Relaxed structures from a DFT study of these cases:
- Ta (Im-3m)
- pseudomorphic Ta on bare ZrN(100)

They can include metastable forms and reference structures, such as a clean host or a free molecule. Learned potentials proposed many of the starting structures, and made any amorphous part.

Whole layers (N8TaZr8, net moment 0.5 μB), relaxed in r2SCAN+rVV10 with the first 4 atoms held:
17
Lattice="2.693 -1.7953 0 1.7953 2.693 0 0 0 38.1" pbc="T T F"
Zr 0 0 2
N 2.244 0.449 2
N 0 0 4.289
Zr 2.244 0.449 4.289
Zr 0 0 6.575
N 2.244 0.449 6.592
N 0 0 8.859
Zr 2.244 0.449 8.881
N 2.244 0.449 11.147
Zr 0 0 11.166
Zr 2.244 0.449 13.419
N 0 0 13.469
N 2.244 0.449 15.727
Zr 0 0 15.752
N 0 0 17.993
Zr 2.244 0.449 18.023
Ta 0 0 20.054

Whole layers (N8TaZr8, net moment 1.4 μB), relaxed in r2SCAN+rVV10 with the first 4 atoms held:
17
Lattice="2.693 -1.7953 0 1.7953 2.693 0 0 0 38.1" pbc="T T F"
Zr 0 0 2
N 2.244 0.449 2
N 0 0 4.289
Zr 2.244 0.449 4.289
Zr 0 0 6.579
N 2.244 0.449 6.589
N 0 0 8.866
Zr 2.244 0.449 8.876
N 2.244 0.449 11.147
Zr 0 0 11.174
Zr 2.244 0.449 13.426
N 0 0 13.482
Zr 0 0 15.815
N 2.244 0.449 15.782
N 0 0 17.927
Zr 2.244 0.449 18.357
Ta 2.244 0.449 21.184

Whole layers (N8TaZr8), relaxed in r2SCAN+rVV10 with the first 4 atoms held:
17
Lattice="2.693 -1.7953 0 1.7953 2.693 0 0 0 38.1" pbc="T T F"
Zr 0 0 2
N 2.244 0.449 2
N 0 0 4.289
Zr 2.244 0.449 4.289
Zr 0 0 6.58
N 2.244 0.449 6.592
N 0 0 8.833
Zr 2.244 0.449 8.899
Zr 0 0 11.117
N 2.244 0.449 11.192
N 0 0 13.462
Zr 2.244 0.449 13.454
N 2.244 0.449 15.652
Zr 0 0 15.782
Zr 2.244 0.449 17.949
N 0 0 18.465
Ta 1.347 -0.898 20.228

Whole layers (N8TaZr8, net moment 0.3 μB), relaxed in PBEsol with the first 4 atoms held:
17
Lattice="2.693 -1.7953 0 1.7953 2.693 0 0 0 38.1" pbc="T T F"
Zr 0 0 2
N 2.244 0.449 2
N 0 0 4.289
Zr 2.244 0.449 4.289
Zr 0 0 6.553
N 2.244 0.449 6.569
N 0 0 8.813
Zr 2.244 0.449 8.844
Zr 0 0 11.098
N 2.244 0.449 11.097
Zr 2.244 0.449 13.345
N 0 0 13.385
N 2.244 0.449 15.626
Zr 0 0 15.656
N 0 0 17.896
Zr 2.244 0.449 17.878
Ta 0 0 19.919

Whole layers (N8TaZr8, net moment 0.2 μB), relaxed in rev-vdW-DF2 with the first 4 atoms held:
17
Lattice="2.693 -1.7953 0 1.7953 2.693 0 0 0 38.1" pbc="T T F"
Zr 0 0 2
N 2.244 0.449 2
N 0 0 4.289
Zr 2.244 0.449 4.289
Zr 0 0 6.578
N 2.244 0.449 6.592
N 0 0 8.861
Zr 2.244 0.449 8.883
Zr 0 0 11.166
N 2.244 0.449 11.155
Zr 2.244 0.449 13.427
N 0 0 13.469
N 2.244 0.449 15.733
Zr 0 0 15.755
N 0 0 18.009
Zr 2.244 0.449 18.015
Ta 0 0 20.068

Whole layers (N8TaZr8, net moment 0.3 μB), relaxed in RPBE with the first 4 atoms held:
17
Lattice="2.693 -1.7953 0 1.7953 2.693 0 0 0 38.1" pbc="T T F"
Zr 0 0 2
N 2.244 0.449 2
N 0 0 4.289
Zr 2.244 0.449 4.289
Zr 0 0 6.613
N 2.244 0.449 6.623
N 0 0 8.926
Zr 2.244 0.449 8.941
N 2.244 0.449 11.242
Zr 0 0 11.261
Zr 2.244 0.449 13.546
N 0 0 13.589
Zr 0 0 15.902
N 2.244 0.449 15.886
N 0 0 18.181
Zr 2.244 0.449 18.2
Ta 0 0 20.271

Whole layers (N8Ta2Zr8), relaxed in r2SCAN+rVV10 with the first 4 atoms held:
18
Lattice="2.693 -1.7953 0 1.7953 2.693 0 0 0 38.1" pbc="T T F"
Zr 0 0 2
N 2.244 0.449 2
N 0 0 4.289
Zr 2.244 0.449 4.289
Zr 0 0 6.574
N 2.244 0.449 6.593
N 0 0 8.859
Zr 2.244 0.449 8.883
N 2.244 0.449 11.143
Zr 0 0 11.169
Zr 2.244 0.449 13.41
N 0 0 13.48
N 2.244 0.449 15.747
Zr 0 0 15.767
N 0 0 17.943
Zr 2.244 0.449 18.122
Ta 0 0 20.131
Ta 2.244 0.449 21.565

Whole layers (N8Ta2Zr8), relaxed in r2SCAN+rVV10 with the first 4 atoms held:
18
Lattice="2.693 -1.7953 0 1.7953 2.693 0 0 0 38.1" pbc="T T F"
Zr 0 0 2
N 2.244 0.449 2
N 0 0 4.289
Zr 2.244 0.449 4.289
Zr 0 0 6.579
N 2.244 0.449 6.593
N 0 0 8.837
Zr 2.244 0.449 8.896
Zr 1.795 2.693 11.127
N 2.244 0.448 11.191
N 1.795 2.693 13.438
Zr 2.244 0.448 13.46
N 2.244 0.448 15.704
Zr 1.795 2.692 15.756
Zr 2.244 0.448 17.948
N 1.795 2.692 18.165
Ta 3.141 1.795 20.439
Ta 0.897 1.346 21.947

Whole layers (N8Ta2Zr8), relaxed in PBEsol with the first 4 atoms held:
18
Lattice="2.693 -1.7953 0 1.7953 2.693 0 0 0 38.1" pbc="T T F"
Zr 0 0 2
N 2.244 0.449 2
N 0 0 4.289
Zr 2.244 0.449 4.289
Zr 0 0 6.553
N 2.244 0.449 6.57
N 0 0 8.813
Zr 2.244 0.449 8.846
Zr 0 0 11.1
N 2.244 0.449 11.094
Zr 2.244 0.449 13.341
N 0 0 13.391
N 2.244 0.449 15.641
Zr 0 0 15.667
N 0 0 17.848
Zr 2.244 0.449 17.951
Ta 0 0 19.99
Ta 2.244 0.449 21.415

Whole layers (N8Ta2Zr8), relaxed in rev-vdW-DF2 with the first 4 atoms held:
18
Lattice="2.693 -1.7953 0 1.7953 2.693 0 0 0 38.1" pbc="T T F"
Zr 0 0 2
N 2.244 0.449 2
N 0 0 4.289
Zr 2.244 0.449 4.289
Zr 0 0 6.576
N 2.244 0.449 6.594
N 0 0 8.858
Zr 2.244 0.449 8.886
Zr 0 0 11.166
N 2.244 0.449 11.152
Zr 2.244 0.449 13.42
N 0 0 13.476
N 2.244 0.449 15.745
Zr 0 0 15.769
N 0 0 17.96
Zr 2.244 0.449 18.089
Ta 0 0 20.134
Ta 2.244 0.449 21.591

Whole layers (N8Ta2Zr8), relaxed in RPBE with the first 4 atoms held:
18
Lattice="2.693 -1.7953 0 1.7953 2.693 0 0 0 38.1" pbc="T T F"
Zr 0 0 2
N 2.244 0.449 2
N 0 0 4.289
Zr 2.244 0.449 4.289
Zr 0 0 6.61
N 2.244 0.449 6.626
N 0 0 8.924
Zr 2.244 0.449 8.945
N 2.244 0.449 11.239
Zr 0 0 11.262
Zr 2.244 0.449 13.536
N 0 0 13.6
Zr 0 0 15.924
N 2.244 0.449 15.898
N 0 0 18.131
Zr 2.244 0.449 18.284
Ta 0 0 20.349
Ta 2.244 0.449 21.862

Whole layers (N8Ta3Zr8), relaxed in r2SCAN+rVV10 with the first 4 atoms held:
19
Lattice="2.693 -1.7953 0 1.7953 2.693 0 0 0 38.1" pbc="T T F"
Zr 0 0 2
N 2.244 0.449 2
N 0 0 4.289
Zr 2.244 0.449 4.289
Zr 0 0 6.567
N 2.244 0.449 6.598
N 0.001 0 8.846
Zr 2.245 0.448 8.89
N 2.245 0.448 11.147
Zr 0.001 -0.001 11.158
Zr 2.245 0.448 13.403
N 0.001 -0.001 13.477
N 2.245 0.448 15.723
Zr 0.001 -0.001 15.772
N 0.001 -0.001 17.956
Zr 2.245 0.448 18.076
Ta 0.001 -0.001 20.132
Ta 2.246 0.448 21.713
Ta 0.001 -0.001 23.199

Whole layers (N8Ta3Zr8), relaxed in PBEsol with the first 4 atoms held:
19
Lattice="2.693 -1.7953 0 1.7953 2.693 0 0 0 38.1" pbc="T T F"
Zr 0 0 2
N 2.244 0.449 2
N 0 0 4.289
Zr 2.244 0.449 4.289
Zr 0 0 6.548
N 2.244 0.449 6.573
N 0 0 8.802
Zr 2.244 0.449 8.851
Zr 0 0 11.088
N 2.244 0.449 11.1
Zr 2.244 0.449 13.338
N 0 0 13.387
N 2.244 0.449 15.62
Zr 0 0 15.671
N 0 0 17.867
Zr 2.244 0.449 17.911
Ta 0 0 20
Ta 2.244 0.449 21.576
Ta 0 0 23.053

Whole layers (N8Ta3Zr8), relaxed in rev-vdW-DF2 with the first 4 atoms held:
19
Lattice="2.693 -1.7953 0 1.7953 2.693 0 0 0 38.1" pbc="T T F"
Zr 0 0 2
N 2.244 0.449 2
N 0 0 4.289
Zr 2.244 0.449 4.289
Zr 0 0 6.57
N 2.244 0.449 6.598
N 0 0 8.846
Zr 2.244 0.449 8.893
Zr 0 0 11.154
N 2.244 0.449 11.158
Zr 2.244 0.449 13.416
N 0 0 13.472
N 2.244 0.449 15.722
Zr 0 0 15.774
N 0 0 17.979
Zr 2.244 0.449 18.046
Ta 0 0 20.141
Ta 2.244 0.449 21.735
Ta 0 0 23.237

Whole layers (N8Ta3Zr8), relaxed in RPBE with the first 4 atoms held:
19
Lattice="2.693 -1.7953 0 1.7953 2.693 0 0 0 38.1" pbc="T T F"
Zr 0 0 2
N 2.244 0.449 2
N 0 0 4.289
Zr 2.244 0.449 4.289
Zr 0 0 6.602
N 2.244 0.449 6.63
N 0 0 8.91
Zr 2.244 0.449 8.952
Zr 0 0 11.248
N 2.244 0.449 11.242
Zr 2.244 0.449 13.528
N 0 0 13.595
Zr 0 0 15.928
N 2.244 0.449 15.871
N 0 0 18.151
Zr 2.244 0.449 18.233
Ta 0 0 20.345
Ta 2.244 0.449 21.979
Ta 0 0 23.517
